Relaxed point defects in Ti2N (I41/amd)

Each is one defect in a periodic cell, named by the atoms that it adds and removes. Nearby atoms may have rearranged, and its site needn't be the most stable one. Unless it was free, the lattice is the bulk crystal's, which may come from another functional.

Cu in place of one Ti atom (CuN24Ti47), relaxed in PBEsol:
72
Lattice="6.1571 6.1571 4.3907 6.1571 -6.1571 -4.3907 -4.1047 4.1047 -8.7815" pbc="T T T"
Cu 2.059 -1.019 -11.752
Ti 2.057 1.02 -10.035
N 0.004 1.028 -9.883
N 4.109 1.027 -9.881
Ti 4.142 -1.02 -9.702
Ti 4.091 -3.084 -7.864
Ti 0.028 5.134 -7.855
Ti 4.082 5.136 -7.857
Ti -0.019 1.032 -7.85
Ti 4.141 1.031 -7.848
N 4.113 -1.028 -7.68
N -0.005 3.083 -7.695
N 4.119 3.084 -7.695
N 8.213 3.099 -7.677
Ti 6.162 -1.072 -7.515
Ti 2.058 -1.014 -7.52
Ti 2.057 3.064 -7.532
Ti -2.068 3.152 -7.533
Ti 6.179 3.162 -7.531
Ti 4.118 -1.045 -5.653
Ti 0.001 3.068 -5.664
Ti 4.114 3.087 -5.665
Ti 8.212 3.103 -5.659
Ti 0.008 7.206 -5.655
Ti 4.103 7.197 -5.653
N 6.16 -1.055 -5.477
N 2.061 -1.027 -5.492
N -2.055 3.086 -5.505
N 2.057 3.081 -5.505
N 6.168 3.086 -5.502
N 2.056 7.211 -5.479
Ti 6.151 -3.123 -5.282
Ti 2.081 1.025 -5.338
Ti 6.175 1.019 -5.344
Ti 2.048 5.142 -5.337
Ti 6.136 5.138 -5.311
Ti 2.092 -1.023 -3.463
Ti 2.062 3.076 -3.479
Ti 6.17 3.079 -3.468
Ti 6.159 -1.006 -3.448
Ti 2.047 7.163 -3.447
N 6.16 -3.091 -3.275
N 2.055 1.028 -3.302
N 6.161 1.033 -3.304
N 10.265 1.026 -3.307
N 2.052 5.122 -3.3
N 6.16 5.134 -3.288
Ti 0.002 1.021 -3.203
Ti 4.126 -3.15 -3.13
Ti 8.195 -3.146 -3.131
Ti 4.111 1.049 -3.133
Ti 8.21 1.039 -3.132
Ti 4.105 5.111 -3.133
Ti 2.032 1.035 -1.261
Ti 6.16 1.041 -1.271
Ti 10.287 1.027 -1.261
Ti 2.046 5.09 -1.263
Ti 6.16 5.133 -1.262
N 0.002 1.028 -1.209
N 4.109 1.031 -1.101
N 8.21 1.031 -1.101
N 4.103 5.127 -1.104
Ti 4.069 7.181 -0.957
Ti 4.107 -1.023 -0.946
Ti 8.213 -1.023 -0.945
Ti 4.103 3.078 -0.932
Ti 8.225 3.081 -0.933
Ti 4.073 5.134 0.924
N 4.101 3.082 1.098
N 8.221 3.083 1.098
Ti 6.161 3.122 1.262
Ti 6.163 5.172 3.489

Cu in place of one N atom (CuN23Ti48), relaxed in PBEsol:
72
Lattice="6.1571 6.1571 4.3907 6.1571 -6.1571 -4.3907 -4.1047 4.1047 -8.7815" pbc="T T T"
Ti 2.051 -1.205 -12.267
N -0.009 1.041 -9.865
N 4.122 1.034 -9.863
Ti 4.061 -1.018 -9.721
Ti 2.055 1.071 -9.739
Ti 4.087 5.129 -7.852
Ti 4.105 -3.082 -7.846
Ti -0.05 1.041 -7.817
Ti 4.143 1.036 -7.813
Ti 0.029 5.129 -7.843
N 4.1 -1.027 -7.686
N 8.214 2.983 -7.695
N -0.001 3.092 -7.672
N 4.11 3.093 -7.678
Ti 2.054 -0.994 -7.519
Ti 6.158 -1.003 -7.549
Ti -2.045 3.065 -7.519
Ti 2.053 3.081 -7.522
Ti 6.158 3.06 -7.527
Ti 4.111 3.116 -5.65
Ti 8.215 3.051 -5.654
Ti 6.142 -3.083 -5.629
Ti 4.108 -1.043 -5.65
Ti -0.002 3.083 -5.641
Ti 0.024 7.159 -5.613
Ti 4.095 7.152 -5.621
N 2.056 -1.02 -5.486
N 6.158 -1.009 -5.5
N -2.05 3.081 -5.487
N 2.055 3.072 -5.487
N 6.162 3.104 -5.493
N 2.061 7.154 -5.476
Ti 6.15 1.056 -5.356
Ti 2.076 1.029 -5.33
Ti 2.054 5.11 -5.319
Ti 6.211 5.151 -5.331
Ti 2.051 -1.019 -3.451
Ti 6.138 -0.854 -3.48
Ti 2.041 3.067 -3.453
Ti 6.175 3.115 -3.465
Ti 2.075 7.145 -3.449
Cu 6.175 -3.089 -3.297
N 2.061 1.022 -3.297
N 10.258 1.025 -3.301
N 6.158 1.12 -3.307
N 2.063 5.108 -3.289
N 6.159 5.149 -3.288
Ti 0.002 0.976 -3.161
Ti 3.951 -3.069 -3.104
Ti 8.386 -3.064 -3.1
Ti 8.214 1.047 -3.135
Ti 4.103 1.07 -3.129
Ti 4.111 5.106 -3.128
Ti 6.16 1.044 -1.263
Ti 10.264 1.034 -1.264
Ti 2.052 1.058 -1.258
Ti 2.05 5.096 -1.253
Ti 6.162 5.155 -1.254
N 0.001 1.001 -1.114
N 4.107 1.037 -1.095
N 8.212 1.035 -1.102
N 4.108 5.129 -1.096
Ti 4.097 -1.013 -0.931
Ti 8.214 -1.019 -0.935
Ti 4.151 3.084 -0.93
Ti 8.181 3.088 -0.937
Ti 4.096 7.178 -0.941
Ti 4.127 5.137 0.939
N 4.186 3.078 1.115
N 8.148 3.077 1.109
Ti 6.166 3.077 1.282
Ti 6.17 5.095 3.436
